Relaxed structures from a DFT study of these cases:
- the reaction Cu* + 2 HCl(g) + NH3(g) → CuCl2(NH3)(g) + H2(g) at the added Cu atom (originally bonded to 3 Cu) on Cu(111) with an adatom
- the added Cu atom (originally bonded to 3 Cu) carrying 2 Cl on Cu(111) with an adatom
- the etch reaction Cu(s) + 2 HCl(g) + NH3(g) → CuCl2(NH3)(g) + H2(g) of bulk Cu (Fm-3m)

They can include metastable forms and reference structures, such as a clean host or a free molecule. Learned potentials proposed many of the starting structures, and made any amorphous part.

A slab (2 Cl, 76 Cu, 3 H and 1 N atoms), relaxed in r2SCAN+rVV10 with the first 25 atoms held:
82
Lattice="12.5875 0 0 6.2938 10.9011 0 0 0 25" pbc="T T F"
Cu 1.259 0.727 6
Cu 3.776 0.727 6
Cu 6.294 0.727 6
Cu 8.811 0.727 6
Cu 11.329 0.727 6
Cu 2.518 2.907 6
Cu 5.035 2.907 6
Cu 7.553 2.907 6
Cu 10.07 2.907 6
Cu 12.588 2.907 6
Cu 3.776 5.087 6
Cu 6.294 5.087 6
Cu 8.811 5.087 6
Cu 11.329 5.087 6
Cu 13.846 5.087 6
Cu 5.035 7.267 6
Cu 7.553 7.267 6
Cu 10.07 7.267 6
Cu 12.588 7.267 6
Cu 15.105 7.267 6
Cu 6.294 9.448 6
Cu 8.811 9.448 6
Cu 11.329 9.448 6
Cu 13.846 9.448 6
Cu 16.364 9.448 6
Cu 2.518 1.454 8.024
Cu 5.036 1.452 8.022
Cu 3.776 3.634 8.027
Cu 6.293 3.635 8.023
Cu 8.807 3.617 8.036
Cu 11.335 3.616 8.039
Cu 13.852 3.637 8.025
Cu 5.038 5.814 8.033
Cu 7.55 5.809 8.014
Cu 10.082 5.824 8.025
Cu 15.102 5.815 8.03
Cu 6.294 7.993 8.03
Cu 8.813 8.002 8.017
Cu 13.845 7.994 8.029
Cu 16.363 7.991 8.027
Cu 7.552 10.177 8.021
Cu 10.073 10.176 8.025
Cu 12.586 10.171 8.024
Cu 7.566 1.458 8.053
Cu 10.07 1.454 8.064
Cu 12.576 1.457 8.052
Cu 12.566 5.821 8.068
Cu 11.326 7.976 8.067
Cu 15.115 10.183 8.052
Cu 17.611 10.183 8.054
Cu 10.082 4.357 9.989
Cu 8.781 6.575 10.005
Cu 2.522 0.007 10.06
Cu 5.032 0.005 10.058
Cu 1.282 2.181 10.062
Cu 3.779 2.181 10.059
Cu 6.274 2.182 10.056
Cu 8.777 2.199 10.131
Cu 11.366 2.186 10.122
Cu 12.619 4.35 10.056
Cu 2.527 4.361 10.062
Cu 5.03 4.359 10.06
Cu 7.529 4.365 10.071
Cu 3.781 6.535 10.062
Cu 6.297 6.535 10.081
Cu 13.862 6.541 10.061
Cu 5.04 8.702 10.062
Cu 7.547 8.73 10.054
Cu 12.596 8.728 10.059
Cu 15.105 8.705 10.061
Cu 10.061 8.752 10.055
Cu 6.323 10.884 10.052
Cu 13.816 10.887 10.053
Cu 16.361 10.862 10.126
Cu 11.326 6.541 10.205
Cu 8.914 5.166 11.937
Cl 10.074 1.442 12.034
Cl 10.739 6.405 12.469
H 8.529 3.099 13.272
H 7.134 3.954 13.316
N 8.143 4.034 13.394
H 8.364 4.343 14.335

A slab (2 Cl, 76 Cu, 3 H and 1 N atoms), relaxed in r2SCAN+rVV10 with the first 25 atoms held:
82
Lattice="12.5875 0 0 6.2938 10.9011 0 0 0 25" pbc="T T F"
Cu 1.259 0.727 6
Cu 3.776 0.727 6
Cu 6.294 0.727 6
Cu 8.811 0.727 6
Cu 11.329 0.727 6
Cu 2.518 2.907 6
Cu 5.035 2.907 6
Cu 7.553 2.907 6
Cu 10.07 2.907 6
Cu 12.588 2.907 6
Cu 3.776 5.087 6
Cu 6.294 5.087 6
Cu 8.811 5.087 6
Cu 11.329 5.087 6
Cu 13.846 5.087 6
Cu 5.035 7.267 6
Cu 7.553 7.267 6
Cu 10.07 7.267 6
Cu 12.588 7.267 6
Cu 15.105 7.267 6
Cu 6.294 9.448 6
Cu 8.811 9.448 6
Cu 11.329 9.448 6
Cu 13.846 9.448 6
Cu 16.364 9.448 6
Cu 12.588 1.449 8.026
Cu 2.518 1.453 8.022
Cu 5.035 1.451 8.026
Cu 6.289 3.638 8.049
Cu 11.333 3.626 8.015
Cu 13.851 3.63 8.021
Cu 7.545 5.817 8.046
Cu 10.069 5.818 8.012
Cu 12.584 5.814 8.033
Cu 15.104 5.812 8.029
Cu 8.81 7.996 8.021
Cu 11.326 7.991 8.032
Cu 13.846 7.995 8.028
Cu 16.366 7.996 8.028
Cu 7.55 10.173 8.021
Cu 10.07 10.175 8.026
Cu 12.589 10.177 8.029
Cu 15.105 10.176 8.031
Cu 17.622 10.177 8.024
Cu 7.572 1.467 8.07
Cu 10.055 1.468 8.065
Cu 3.793 3.643 8.059
Cu 8.798 3.627 8.052
Cu 5.042 5.81 8.061
Cu 6.292 7.974 8.061
Cu 6.27 2.144 10.047
Cu 10.128 4.37 9.997
Cu 16.324 6.563 10.046
Cu 1.263 2.174 10.059
Cu 3.761 2.159 10.062
Cu 11.363 2.169 10.054
Cu 4.988 4.334 10.127
Cu 7.552 4.362 10.059
Cu 12.604 4.358 10.052
Cu 15.083 4.359 10.058
Cu 11.326 6.542 10.086
Cu 13.834 6.543 10.066
Cu 6.294 6.587 10.141
Cu 8.841 6.572 10.056
Cu 7.561 8.738 10.059
Cu 10.073 8.731 10.06
Cu 12.582 8.717 10.062
Cu 15.096 8.723 10.065
Cu 17.613 8.739 10.062
Cu 6.297 10.897 10.058
Cu 8.808 10.9 10.055
Cu 11.323 10.891 10.063
Cu 13.84 10.882 10.066
Cu 16.367 10.888 10.058
Cu 8.813 2.176 10.202
Cu 8.972 5.017 11.978
Cl 6.019 5.19 12.066
Cl 9.087 2.805 12.441
H 8.12 7.025 13.216
N 8.925 6.43 13.395
H 9.747 7.025 13.365
H 8.833 6.063 14.337

A slab (2 Cl, 76 Cu, 3 H and 1 N atoms), relaxed in r2SCAN+rVV10 with the first 25 atoms held:
82
Lattice="12.5875 0 0 6.2938 10.9011 0 0 0 25" pbc="T T F"
Cu 1.259 0.727 6
Cu 3.776 0.727 6
Cu 6.294 0.727 6
Cu 8.811 0.727 6
Cu 11.329 0.727 6
Cu 2.518 2.907 6
Cu 5.035 2.907 6
Cu 7.553 2.907 6
Cu 10.07 2.907 6
Cu 12.588 2.907 6
Cu 3.776 5.087 6
Cu 6.294 5.087 6
Cu 8.811 5.087 6
Cu 11.329 5.087 6
Cu 13.846 5.087 6
Cu 5.035 7.267 6
Cu 7.553 7.267 6
Cu 10.07 7.267 6
Cu 12.588 7.267 6
Cu 15.105 7.267 6
Cu 6.294 9.448 6
Cu 8.811 9.448 6
Cu 11.329 9.448 6
Cu 13.846 9.448 6
Cu 16.364 9.448 6
Cu 10.074 1.448 8.014
Cu 2.521 1.454 8.025
Cu 7.539 1.455 8.049
Cu 12.587 1.456 8.029
Cu 3.773 3.633 8.026
Cu 8.805 3.641 8.031
Cu 11.328 3.634 8.023
Cu 13.847 3.632 8.024
Cu 7.549 5.82 8.049
Cu 12.584 5.812 8.023
Cu 15.105 5.812 8.025
Cu 6.296 7.984 8.048
Cu 11.329 7.994 8.025
Cu 13.846 7.994 8.03
Cu 16.362 7.995 8.028
Cu 7.555 10.175 8.024
Cu 10.07 10.178 8.025
Cu 12.583 10.173 8.032
Cu 15.107 10.175 8.03
Cu 17.629 10.172 8.023
Cu 5.057 1.468 8.074
Cu 6.297 3.624 8.065
Cu 5.05 5.82 8.053
Cu 10.054 5.816 8.058
Cu 8.81 7.981 8.052
Cu 8.854 2.145 10.014
Cu 4.991 4.357 10.046
Cu 7.552 8.762 10.05
Cu 2.519 0.007 10.058
Cu 12.586 0.007 10.059
Cu 3.756 2.181 10.064
Cu 11.337 2.177 10.079
Cu 13.842 2.182 10.061
Cu 10.104 4.342 10.072
Cu 7.564 4.359 10.051
Cu 12.594 4.359 10.054
Cu 15.092 4.361 10.061
Cu 11.347 6.543 10.058
Cu 13.843 6.539 10.059
Cu 16.34 6.546 10.061
Cu 6.253 6.558 10.12
Cu 8.848 6.559 10.137
Cu 10.086 8.734 10.059
Cu 12.589 8.713 10.067
Cu 15.102 8.716 10.068
Cu 17.607 8.735 10.056
Cu 11.325 10.889 10.063
Cu 13.85 10.867 10.05
Cu 16.371 10.891 10.053
Cu 6.296 2.174 10.208
Cu 8.785 3.489 12.01
Cl 7.514 6.128 12.068
Cl 6.905 2.33 12.461
H 10.189 5.182 13.217
H 11.003 3.766 13.253
N 10.083 4.182 13.367
H 9.791 4.044 14.33

A molecule (2 Cl, 1 Cu, 3 H and 1 N atoms, net moment 1 μB), relaxed in r2SCAN+rVV10:
7
pbc="F F F"
Cu 0.278 -0.339 -1.066
Cl 2.064 0.725 -1.393
Cl -1.307 -1.647 -1.52
N -0.199 0.244 0.753
H 0.195 1.16 0.938
H 0.176 -0.41 1.431
H -1.207 0.268 0.858
